Crystal record: Cu5ZnAl2 (Cmmm)

Cu5ZnAl2 was built from Ni5ZnAl2 (Cmmm; itself a constructed crystal) by replacing Ni by Cu.

Our DFT code relaxed the cell in r2SCAN, with our DFT code's soft PAW datasets, plane waves to 500 eV, Gaussian smearing of 0.1 eV. A copy was also relaxed with PBEsol (our DFT code) and the machine-learned potential SevenNet-l3i5.

Computing times, on virtual CPUs of a shared AMD EPYC server
Method | k-points | One run
r2SCAN (our DFT code) | 7×7×10 | 43 s on 1 CPU
PBEsol (our DFT code) | 7×7×10 | 45 s on 1 CPU
rSCAN (VASP) | 7×7×10 | not given
rMS-RPBEl (VASP) | 7×7×10 | not given
HISS (our DFT code) | 6×6×8 | 77 s on 4 CPUs
HSE06 (our DFT code) | 6×6×8 | 70 s on 4 CPUs
SevenNet-l3i5 | n/a | under 1 s on 1 CPU
One run is the wall time to compute the 8-atom cell from scratch, at fixed geometry with those k-points, plus any analysis of its bands, orbitals and charges, which differs between methods.

The density of states is a broadened average over interpolated bands, and can be 20% or more from the value at the Fermi level itself.

data_Cu5ZnAl2
_symmetry_space_group_name_H-M 'Cmmm'
_symmetry_Int_Tables_number 65
_cell_length_a 6.37
_cell_length_b 7.855
_cell_length_c 3.958
_cell_angle_alpha 90
_cell_angle_beta 90
_cell_angle_gamma 90
loop_
_atom_site_label
_atom_site_fract_x
_atom_site_fract_y
_atom_site_fract_z
Al1 0 0.2299 0.5
Cu1 0 0 0
Cu2 0.25 0.25 0
Cu3 0.2721 0 0.5
Zn1 0 0.5 0

At 0 K, PBEsol finds an imaginary vibration in a supercell of 128 atoms, which may only come from too few k-points.

Property | r2SCAN | PBEsol | SevenNet-l3i5
Formation energy (eV/atom) | −0.191 | −0.187 | −0.193
Volume per atom (Å³) | 12.38 | 12.28 | 12.80
Bulk modulus (GPa) | n/a | 143 | 125
Density of states at E_F (states/eV per atom) | 0.20 | 0.21 | n/a
Highest phonon at Γ (cm⁻¹) | n/a | 312 | 276

It has no band gap in r2SCAN. It has none in HISS or HSE06 either.